Relaxed crystal structures

AgIn(SO4)2 (C2/m), relaxed in r2SCANh:
{"group": "C2/m", "cell": {"a": 8.222, "b": 5.32, "c": 7.413, "beta": 89.92}, "sites": [["Ag", "2a", 0, 0, 0], ["In", "2c", 0, 0, 0.5], ["S", "4i", 0.3585, 0, 0.2768], ["O", "4i", 0.2508, 0, 0.4364], ["O", "4i", 0.2748, 0, 0.1069], ["O", "8j", 0.0348, 0.2737, 0.7096]]}

Ag3AuIn2(SO4)6 (C2/m), relaxed in r2SCANh:
{"group": "C2/m", "cell": {"a": 8.397, "b": 15.548, "c": 7.453, "beta": 92.76}, "sites": [["Ag", "2a", 0, 0, 0], ["Ag", "4g", 0, 0.3234, 0], ["Au", "2c", 0, 0, 0.5], ["In", "4h", 0, 0.3448, 0.5], ["S", "4i", 0.3735, 0, 0.2675], ["S", "8j", 0.354, 0.334, 0.2902], ["O", "4i", 0.3029, 0, 0.4411], ["O", "8j", 0.2509, 0.3353, 0.4429], ["O", "4i", 0.267, 0, 0.1105], ["O", "8j", 0.2739, 0.3342, 0.1156], ["O", "8j", 0.0403, 0.0856, 0.7008], ["O", "8j", 0.0204, 0.4213, 0.7369], ["O", "8j", 0.0368, 0.2409, 0.6925]]}

Ag3AuIn2(SO4)6 (P-1), relaxed in r2SCANh:
{"group": "P-1", "cell": {"a": 8.071, "b": 8.795, "c": 7.597, "alpha": 89.09, "beta": 87.73, "gamma": 115.02}, "sites": [["Ag", "1a", 0, 0, 0], ["Ag", "2i", 0.2962, 0.6594, 0.0117], ["Au", "1b", 0, 0, 0.5], ["In", "2i", 0.351, 0.6644, 0.5088], ["S", "2i", 0.3536, -0.0022, 0.2877], ["S", "2i", 0.6826, 0.6547, 0.2434], ["S", "2i", 0.0351, 0.3337, 0.2972], ["O", "2i", 0.2466, 0.005, 0.4533], ["O", "2i", 0.2794, 0.0199, 0.1269], ["O", "2i", 0.54, 0.1298, 0.3106], ["O", "2i", 0.3629, 0.8324, 0.2928], ["O", "2i", 0.6013, 0.6737, 0.4178], ["O", "2i", 0.5751, 0.6587, 0.0985], ["O", "2i", 0.8713, 0.7802, 0.2261], ["O", "2i", 0.6835, 0.4825, 0.2586], ["O", "2i", 0.9099, 0.333, 0.4421], ["O", "2i", 0.9833, 0.3599, 0.1239], ["O", "2i", 0.0374, 0.1605, 0.2953], ["O", "2i", 0.2208, 0.4594, 0.3307]]}

Ag3CuIn2(SO4)6 (P-1), relaxed in r2SCANh:
{"group": "P-1", "cell": {"a": 8.125, "b": 8.933, "c": 7.26, "alpha": 87.14, "beta": 90.34, "gamma": 117.13}, "sites": [["Ag", "1a", 0, 0, 0], ["Ag", "2i", 0.3076, 0.6633, 0.0041], ["Cu", "1b", 0, 0, 0.5], ["In", "2i", 0.3406, 0.6646, 0.507], ["S", "2i", 0.3422, 0.0029, 0.2795], ["S", "2i", 0.6903, 0.6736, 0.2498], ["S", "2i", 0.0331, 0.3322, 0.2844], ["O", "2i", 0.2307, -0.0046, 0.4398], ["O", "2i", 0.2569, 0.0006, 0.1019], ["O", "2i", 0.5219, 0.1597, 0.2831], ["O", "2i", 0.3857, 0.8579, 0.2939], ["O", "2i", 0.5931, 0.6747, 0.4211], ["O", "2i", 0.5893, 0.6632, 0.0842], ["O", "2i", 0.8704, 0.8306, 0.2424], ["O", "2i", 0.7312, 0.5267, 0.2743], ["O", "2i", 0.9119, 0.3333, 0.4335], ["O", "2i", 0.9626, 0.3344, 0.1017], ["O", "2i", 0.0654, 0.1827, 0.3123], ["O", "2i", 0.2148, 0.4858, 0.2996]]}

Ag3PdIn2(SO4)6 (P-1), relaxed in r2SCANh:
{"group": "P-1", "cell": {"a": 8.106, "b": 8.862, "c": 7.397, "alpha": 90.3, "beta": 88.39, "gamma": 116.27}, "sites": [["Ag", "1a", 0, 0, 0], ["Ag", "2i", 0.3273, 0.667, 0.0021], ["Pd", "1b", 0, 0, 0.5], ["In", "2i", 0.3372, 0.6638, 0.5019], ["S", "2i", 0.3545, -0.0005, 0.2823], ["S", "2i", 0.6974, 0.6664, 0.2679], ["S", "2i", 0.0299, 0.3276, 0.2848], ["O", "2i", 0.2479, 0.0015, 0.4492], ["O", "2i", 0.2734, 0.0061, 0.1149], ["O", "2i", 0.5397, 0.1451, 0.2961], ["O", "2i", 0.3808, 0.8431, 0.2898], ["O", "2i", 0.591, 0.6667, 0.434], ["O", "2i", 0.6085, 0.6677, 0.1028], ["O", "2i", 0.881, 0.8119, 0.2761], ["O", "2i", 0.7227, 0.5083, 0.2775], ["O", "2i", 0.9184, 0.3313, 0.4433], ["O", "2i", 0.9531, 0.3307, 0.1128], ["O", "2i", 0.0528, 0.1676, 0.2949], ["O", "2i", 0.2151, 0.4726, 0.2986]]}

Ag3AuIn2(SO4)6 (P-1), relaxed in r2SCANh:
{"group": "P-1", "cell": {"a": 8.11, "b": 8.757, "c": 8.812, "alpha": 62.37, "beta": 112.86, "gamma": 115.17}, "sites": [["Ag", "1e", 0.5, 0.5, 0], ["Ag", "2i", 0.1488, 0.8223, 0.0037], ["Au", "1b", 0, 0, 0.5], ["In", "2i", 0.3476, 0.664, 0.503], ["S", "2i", 0.2885, 0.0717, 0.2895], ["S", "2i", 0.5979, 0.7375, 0.2357], ["S", "2i", 0.9732, 0.4007, 0.2965], ["O", "2i", 0.2329, 0.0237, 0.4552], ["O", "2i", 0.1727, 0.1604, 0.1299], ["O", "2i", 0.4858, 0.1868, 0.3192], ["O", "2i", 0.2868, 0.9024, 0.2872], ["O", "2i", 0.565, 0.7061, 0.4045], ["O", "2i", 0.4466, 0.7816, 0.0848], ["O", "2i", 0.7802, 0.8691, 0.2183], ["O", "2i", 0.6048, 0.5556, 0.2599], ["O", "2i", 0.8943, 0.3526, 0.4424], ["O", "2i", 0.8732, 0.4902, 0.1244], ["O", "2i", 0.9667, 0.2248, 0.2924], ["O", "2i", 0.1723, 0.507, 0.3357]]}

Ag3AuIn2(SO4)6 (P-1), relaxed in r2SCANh:
{"group": "P-1", "cell": {"a": 8.164, "b": 8.816, "c": 8.994, "alpha": 116.35, "beta": 62.55, "gamma": 115.16}, "sites": [["Ag", "1e", 0.5, 0.5, 0], ["Ag", "2i", 0.1547, 0.8341, 1.0008], ["Au", "1b", 0, 0, 0.5], ["In", "2i", 0.3432, 0.6637, 0.4979], ["S", "2i", 0.4178, 0.935, 0.2928], ["S", "2i", 0.7632, 0.5628, 0.2453], ["S", "2i", 0.0967, 0.2596, 0.293], ["O", "2i", 0.2594, 0.9955, 0.4601], ["O", "2i", 0.3949, 0.9111, 0.1352], ["O", "2i", 0.5957, 0.0727, 0.3179], ["O", "2i", 0.4254, 0.7686, 0.2912], ["O", "2i", 0.6177, 0.638, 0.4103], ["O", "2i", 0.7081, 0.4958, 0.0915], ["O", "2i", 0.9491, 0.6927, 0.2286], ["O", "2i", 0.7708, 0.4083, 0.2719], ["O", "2i", 0.9311, 0.3114, 0.4421], ["O", "2i", 0.0919, 0.2197, 0.1216], ["O", "2i", 0.1017, 0.088, 0.294], ["O", "2i", 0.2727, 0.3974, 0.3207]]}
